Relaxed structures: Fddd TiSi2(111) on C2/m Ga2O3(100)

3 cells of TiSi2(111) on 4 of Ga2O3(100), with [01-1] along [010]; the film is strained by +3.7% and +0.9% in the plane and −0.7% along its normal. The learned potential PET-MAD placed the film on the substrate, for up to three pairs of terminations. DFT then relaxed up to 6 Å on each side of the interface, with the rest of the substrate held and the rest of the film rigid, and the same atoms of each slab alone.

The interface (64 Ga, 96 O, 48 Si and 24 Ti atoms), relaxed in r2SCAN+rVV10:
232
Lattice="-6.0793 0 0 -3.0397 -11.6139 0 0 0 51.2" pbc="T T F"
O -7.601 -10.395 6.856
O -4.562 -10.395 6.856
O -7.599 -7.092 6.874
O -4.56 -7.092 6.874
O -4.562 -4.588 6.856
O -1.522 -4.588 6.856
O -4.56 -1.285 6.874
O -1.52 -1.285 6.874
Ga -6.081 -5.837 7.133
Ga -3.042 -5.837 7.133
Ga -6.081 -0.03 7.133
Ga -3.042 -0.03 7.133
Ga -7.6 -8.748 7.734
Ga -4.56 -8.748 7.734
Ga -4.56 -2.941 7.734
Ga -1.52 -2.941 7.734
O -6.08 -8.76 8.796
O -3.04 -8.76 8.796
O -6.08 -2.953 8.796
O -3.04 -2.953 8.796
O -6.079 -5.814 9.024
O -3.04 -5.814 9.024
O -6.079 -0.007 9.024
O -3.04 -0.007 9.024
Ga -7.599 -5.845 10.038
Ga -4.559 -5.845 10.038
Ga -4.559 -0.038 10.038
Ga -1.52 -0.038 10.038
Ga -6.081 -8.656 10.744
Ga -3.042 -8.656 10.744
Ga -6.081 -2.849 10.744
Ga -3.042 -2.849 10.744
O -7.6 -10.041 10.949
O -4.561 -10.041 10.949
O -7.601 -7.461 10.879
O -4.561 -7.461 10.879
O -4.561 -4.234 10.949
O -1.521 -4.234 10.949
O -4.561 -1.654 10.879
O -1.522 -1.654 10.879
O -6.079 -8.865 12.768
O -3.04 -8.865 12.768
O -6.079 -3.058 12.768
O -3.04 -3.058 12.768
O -6.079 -11.473 12.856
O -3.04 -11.473 12.856
Ga -7.599 -10.261 12.936
Ga -4.559 -10.261 12.936
O -6.079 -5.666 12.856
O -3.04 -5.666 12.856
Ga -4.559 -4.454 12.936
Ga -1.52 -4.454 12.936
Ga -6.079 -7.273 13.743
Ga -3.04 -7.273 13.743
Ga -6.079 -1.466 13.743
Ga -3.04 -1.466 13.743
O -7.599 -7.315 14.782
O -4.559 -7.315 14.782
O -4.559 -1.508 14.782
O -1.52 -1.508 14.782
O -7.599 -10.129 14.866
O -4.559 -10.129 14.866
O -4.559 -4.322 14.866
O -1.52 -4.322 14.866
Ga -6.079 -10.171 15.905
Ga -3.04 -10.171 15.905
Ga -6.079 -4.365 15.905
Ga -3.04 -4.365 15.905
Ga -7.599 -7.183 16.713
Ga -4.559 -7.183 16.713
Ga -4.559 -1.377 16.713
Ga -1.52 -1.377 16.713
O -6.079 -5.971 16.792
O -3.04 -5.971 16.792
O -6.079 -0.164 16.792
O -3.04 -0.164 16.792
O -6.079 -8.579 16.881
O -3.04 -8.579 16.881
O -6.079 -2.772 16.881
O -3.04 -2.772 16.881
O -7.599 -7.408 18.709
O -4.559 -7.408 18.709
O -4.559 -1.601 18.709
O -1.52 -1.601 18.709
O -7.599 -10.015 18.797
O -4.559 -10.015 18.797
O -4.559 -4.208 18.797
O -1.52 -4.208 18.797
Ga -6.079 -8.803 18.877
Ga -3.04 -8.803 18.877
Ga -6.079 -2.996 18.877
Ga -3.04 -2.996 18.877
Ga -7.599 -5.815 19.685
Ga -4.559 -5.815 19.685
Ga -4.559 -0.008 19.685
Ga -1.52 -0.008 19.685
O -6.079 -5.858 20.724
O -3.04 -5.858 20.724
O -6.079 -0.051 20.724
O -3.04 -0.051 20.724
O -6.079 -8.671 20.807
O -3.04 -8.671 20.807
O -6.079 -2.864 20.807
O -3.04 -2.864 20.807
Ga -7.599 -8.714 21.846
Ga -4.559 -8.714 21.846
Ga -4.559 -2.907 21.846
Ga -1.52 -2.907 21.846
Ga -6.079 -11.533 22.654
Ga -3.04 -11.533 22.654
O -7.599 -10.321 22.734
O -4.559 -10.321 22.734
Ga -6.079 -5.726 22.654
Ga -3.04 -5.726 22.654
O -4.559 -4.514 22.734
O -1.52 -4.514 22.734
O -7.599 -7.122 22.822
O -4.559 -7.122 22.822
O -4.559 -1.315 22.822
O -1.52 -1.315 22.822
O -6.077 -0.157 24.643
O -3.022 -0.15 24.629
O -6.031 -8.573 24.698
O -3.016 -8.559 24.713
O -6.077 -5.943 24.658
O -3.053 -5.945 24.672
O -6.105 -2.779 24.75
Ga -7.561 -7.373 24.786
Ga -4.541 -7.35 24.796
O -3.073 -2.786 24.756
Ga -4.579 -1.564 24.792
Ga -1.547 -1.573 24.785
Ga -5.949 -10.173 25.605
Ga -3.015 -10.166 25.595
Ga -6.116 -4.37 25.683
Ga -3.105 -4.375 25.688
O -7.523 -10.194 26.549
O -4.475 -10.18 26.717
O -7.544 -7.257 26.694
O -4.549 -7.281 26.73
O -1.566 -4.388 26.714
O -4.578 -1.449 26.709
O -1.584 -1.388 26.688
O -4.62 -4.39 26.764
Ga -2.998 -7.21 27.664
Ga -3.07 -1.647 27.73
Ga -6.125 -1.249 27.659
Ga -6.058 -7.325 27.785
Ga -7.472 -10.2 28.41
O -8.964 -11.324 28.618
O -6.035 -8.988 28.605
O -3.074 -5.732 28.713
Ga -1.608 -4.474 28.664
O -6.404 -2.733 28.714
O -2.778 -8.705 28.785
O -6.144 -5.763 28.775
Ga -4.539 -4.539 28.781
O -3.098 -3.142 28.767
O -3.064 -0.059 28.772
Ga -4.441 -10.123 28.879
Si -5.995 -3.125 30.318
Si -2.708 -0.268 30.544
Si -2.619 -8.328 30.584
Si -4.874 -8.062 31.431
Si -1.765 -4.225 31.368
Ti -6.948 -6.646 31.549
Ti -3.804 -2.651 31.524
Si -4.924 -0.358 31.463
Ti -3.917 -10.434 31.625
Ti -6.903 -9.64 32.367
Ti -3.741 -5.842 32.417
Ti -0.829 -1.886 32.421
Si -5.786 -4.287 32.749
Si -2.847 -8.155 33.01
Si -2.851 -0.363 32.99
Si -2.861 -3.482 33.745
Si -8.934 -11.223 33.807
Si -5.882 -7.34 33.764
Si -4.833 -9.615 34.024
Si -1.761 -5.764 34.02
Si -4.824 -1.882 34.006
Si -7.793 -8.895 35.013
Si -4.75 -5.017 34.957
Si -1.718 -1.149 35.014
Ti -6.816 -3.506 35.219
Ti -6.845 -11.251 35.292
Ti -3.795 -7.364 35.279
Ti -3.737 -10.468 36.212
Ti -6.777 -6.597 36.212
Ti -3.737 -2.725 36.212
Si -5.792 -8.951 36.514
Si -2.752 -5.08 36.514
Si -5.792 -1.209 36.514
Si -2.742 -8.183 37.446
Si -5.781 -4.312 37.446
Si -2.742 -0.441 37.446
Si -7.734 -10.442 37.718
Si -4.695 -6.571 37.718
Si -1.655 -2.699 37.718
Si -4.684 -9.673 38.647
Si -1.644 -5.802 38.647
Si -4.684 -1.931 38.647
Ti -6.739 -8.156 38.951
Ti -3.699 -4.285 38.951
Ti -0.659 -0.413 38.951
Ti -6.673 -11.272 39.874
Ti -3.633 -7.401 39.874
Ti -6.672 -3.529 39.874
Si -2.719 -9.761 40.169
Si -5.759 -5.89 40.169
Si -2.719 -2.018 40.169
Si -5.67 -9.008 41.151
Si -2.631 -5.137 41.151
Si -5.67 -1.266 41.151
Si -4.574 -11.274 41.408
Si -7.614 -7.403 41.408
Si -4.574 -3.532 41.408
Si -7.574 -10.479 42.117
Si -4.535 -6.608 42.117
Si -1.495 -2.737 42.117
Ti -3.588 -9.011 42.745
Ti -6.628 -5.14 42.745
Ti -3.588 -1.268 42.745
Ti -6.547 -8.28 43.561
Ti -3.508 -4.409 43.561
Ti -0.468 -0.538 43.561
Si -5.442 -10.596 43.867
Si -2.402 -6.725 43.867
Si -5.442 -2.854 43.867
Si -7.81 -10.477 44.43
Si -4.77 -6.606 44.43
Si -1.73 -2.735 44.43

The strained slab of Fddd TiSi2(111) alone (48 Si and 24 Ti atoms), relaxed in r2SCAN+rVV10:
72
Lattice="-6.0793 0 0 -3.0397 -11.6139 0 0 0 26.88" pbc="T T F"
Si -2.643 -8.214 6.542
Si -5.683 -4.343 6.542
Si -2.643 -0.471 6.542
Si -4.978 -8.101 7.169
Si -1.939 -4.23 7.169
Si -4.978 -0.359 7.169
Ti -3.899 -10.434 7.446
Ti -6.938 -6.562 7.446
Ti -3.899 -2.691 7.446
Ti -6.869 -9.686 8.243
Ti -3.83 -5.815 8.243
Ti -0.79 -1.944 8.243
Si -2.834 -8.17 8.864
Si -5.874 -4.299 8.864
Si -2.834 -0.427 8.864
Si -8.911 -11.273 9.602
Si -5.871 -7.402 9.602
Si -2.832 -3.53 9.602
Si -4.792 -9.66 9.862
Si -1.752 -5.789 9.862
Si -4.792 -1.917 9.862
Si -7.766 -8.926 10.858
Si -4.727 -5.055 10.858
Si -1.687 -1.184 10.858
Ti -6.827 -11.287 11.125
Ti -3.787 -7.415 11.125
Ti -6.827 -3.544 11.125
Ti -3.721 -10.503 12.072
Ti -6.761 -6.631 12.072
Ti -3.721 -2.76 12.072
Si -5.776 -8.986 12.374
Si -2.736 -5.115 12.374
Si -5.776 -1.243 12.374
Si -2.726 -8.218 13.306
Si -5.766 -4.346 13.306
Si -2.726 -0.475 13.306
Si -7.718 -10.476 13.579
Si -4.679 -6.605 13.579
Si -1.639 -2.734 13.579
Si -4.668 -9.708 14.507
Si -1.629 -5.837 14.507
Si -4.668 -1.965 14.507
Ti -6.723 -8.191 14.812
Ti -3.683 -4.319 14.812
Ti -0.644 -0.448 14.812
Ti -6.657 -11.307 15.735
Ti -3.617 -7.435 15.735
Ti -6.657 -3.564 15.735
Si -2.703 -9.796 16.029
Si -5.743 -5.924 16.029
Si -2.703 -2.053 16.029
Si -5.655 -9.043 17.011
Si -2.615 -5.171 17.011
Si -5.655 -1.3 17.011
Si -4.559 -11.309 17.269
Si -7.598 -7.438 17.269
Si -4.559 -3.566 17.269
Si -7.559 -10.514 17.978
Si -4.519 -6.643 17.978
Si -1.479 -2.771 17.978
Ti -3.573 -9.046 18.605
Ti -6.612 -5.174 18.605
Ti -3.573 -1.303 18.605
Ti -6.532 -8.315 19.421
Ti -3.492 -4.444 19.421
Ti -0.452 -0.572 19.421
Si -5.426 -10.631 19.728
Si -2.386 -6.76 19.728
Si -5.426 -2.888 19.728
Si -7.794 -10.512 20.291
Si -4.754 -6.641 20.291
Si -1.715 -2.769 20.291
